Relaxed crystal structures

GaCl2 (Pnna), relaxed in r2SCAN+rVV10:
{"group": "Pnna", "cell": {"a": 7.139, "b": 9.377, "c": 9.414}, "sites": [["Ga", "4c", 0.25, 0, 0.1818], ["Ga", "4d", 0.6697, 0.25, 0.25], ["Cl", "8e", 0.3357, 0.1814, 0.0511], ["Cl", "8e", 0.0065, 0.046, 0.3155]]}

GaTaF6 (P42/mcm), relaxed in r2SCAN+rVV10:
{"group": "P4_2/mcm", "cell": {"a": 5.151, "c": 9.626}, "sites": [["Ta", "2a", 0, 0, 0], ["Ga", "2d", 0.5, 0.5, 0.25], ["F", "4i", 0.2622, 0.2622, 0], ["F", "8o", 0.1855, 0.1855, 0.3605]]}

GaTaF6 (P2/c), relaxed in r2SCAN+rVV10:
{"group": "P2/c", "cell": {"a": 4.991, "b": 5.008, "c": 9.695, "beta": 96.99}, "sites": [["Ga", "2e", 0, 0.0135, 0.25], ["Ta", "2b", 0.5, 0.5, 0], ["F", "4g", 0.1949, 0.3038, 0.044], ["F", "4g", 0.2877, 0.363, 0.3366], ["F", "4g", 0.4018, 0.2032, 0.6046]]}

Rb2GaAlF6 (Fm-3m), relaxed in r2SCAN+rVV10:
{"group": "Fm-3m", "cell": {"a": 8.568}, "sites": [["Rb", "8c", 0.25, 0.25, 0.25], ["Ga", "4a", 0, 0, 0], ["Al", "4b", 0.5, 0.5, 0.5], ["F", "24e", 0.2884, 0, 0]]}

KGa3Cl8 (P2/c), relaxed in r2SCAN+rVV10:
{"group": "P2/n", "cell": {"a": 9.477, "b": 7.199, "c": 9.507, "beta": 91.25}, "sites": [["Ga", "2e", 0.25, 0.6716, 0.25], ["K", "2f", 0.25, 0.8208, 0.75], ["Ga", "4g", 0.1824, 0.2503, 0.0019], ["Cl", "4g", 0.054, 0.3376, 0.1784], ["Cl", "4g", 0.0513, 0.1689, 0.8202], ["Cl", "4g", 0.3146, 0.0085, 0.0503], ["Cl", "4g", 0.3171, 0.4901, 0.9595]]}

RbInGa2F8 (Pmmn), relaxed in r2SCAN+rVV10:
{"group": "Pmmn", "origin": 2, "cell": {"a": 7.438, "b": 7.444, "c": 6.251}, "sites": [["Ga", "4c", 0, 0, 0], ["In", "2a", 0.25, 0.25, 0.4911], ["Rb", "2b", 0.25, 0.75, 0.4983], ["F", "4e", 0.25, 0.0093, 0.9239], ["F", "4f", 0.9701, 0.25, 0.929], ["F", "8g", 0.0512, 0.054, 0.2808]]}

RbGa3F8 (P4/nmm), relaxed in r2SCAN+rVV10:
{"group": "P4/nmm", "origin": 2, "cell": {"a": 7.371, "c": 6.171}, "sites": [["Rb", "2a", 0.75, 0.25, 0], ["Ga", "2c", 0.25, 0.25, 0.0338], ["Ga", "4e", 0, 0, 0.5], ["F", "8i", 0.25, 0.5131, 0.586], ["F", "8j", 0.0621, 0.0621, 0.2203]]}

RbGa2AlF8 (Cmme), relaxed in r2SCAN+rVV10:
{"group": "Cmme", "cell": {"a": 10.235, "b": 10.244, "c": 6.196}, "sites": [["Rb", "4a", 0.25, 0, 0], ["Ga", "4g", 0, 0.25, 0.0383], ["Ga", "4d", 0, 0, 0.5], ["Al", "4f", 0.25, 0.25, 0.5], ["F", "8m", 0, 0.0569, 0.2185], ["F", "8n", 0.1897, 0.25, 0.2316], ["F", "16o", 0.1337, 0.1228, 0.5776]]}

KGa3F8 (P4/nmm), relaxed in r2SCAN+rVV10:
{"group": "P4/nmm", "origin": 2, "cell": {"a": 7.347, "c": 6.048}, "sites": [["K", "2a", 0.75, 0.25, 0], ["Ga", "2c", 0.25, 0.25, 0.0229], ["Ga", "4e", 0, 0, 0.5], ["F", "8i", 0.25, 0.5145, 0.5896], ["F", "8j", 0.0621, 0.0621, 0.2147]]}

CsGa3F8 (P4/nmm), relaxed in r2SCAN+rVV10:
{"group": "P4/nmm", "origin": 2, "cell": {"a": 7.395, "c": 6.473}, "sites": [["Cs", "2a", 0.75, 0.25, 0], ["Ga", "2c", 0.25, 0.25, 0.0591], ["Ga", "4e", 0, 0, 0.5], ["F", "8i", 0.25, 0.5116, 0.5811], ["F", "8j", 0.0634, 0.0634, 0.2339]]}

RbGa3F8 (P2/m), relaxed in r2SCAN+rVV10:
{"group": "P2/m", "cell": {"a": 7.252, "b": 5.305, "c": 6.075, "beta": 99.47}, "sites": [["Ga", "1a", 0, 0, 0], ["Rb", "1f", 0, 0.5, 0.5], ["Ga", "2n", 0.3538, 0.5, 0.0654], ["F", "4o", 0.1847, 0.2546, 0.9385], ["F", "2m", 0.0947, 0, 0.2887], ["F", "2n", 0.3255, 0.5, 0.3467]]}

RbGa3F8 (P-1), relaxed in r2SCAN+rVV10:
{"group": "P-1", "cell": {"a": 6.598, "b": 4.977, "c": 6.248, "alpha": 94.8, "beta": 97.57, "gamma": 97.69}, "sites": [["Ga", "1a", 0, 0, 0], ["Rb", "1g", 0, 0.5, 0.5], ["Ga", "2i", 0.3814, 0.5417, 0.1213], ["F", "2i", 0.111, 0.1299, 0.7745], ["F", "2i", 0.1663, 0.7022, 0.9787], ["F", "2i", 0.22, 0.2303, 0.1935], ["F", "2i", 0.403, 0.7199, 0.3802]]}
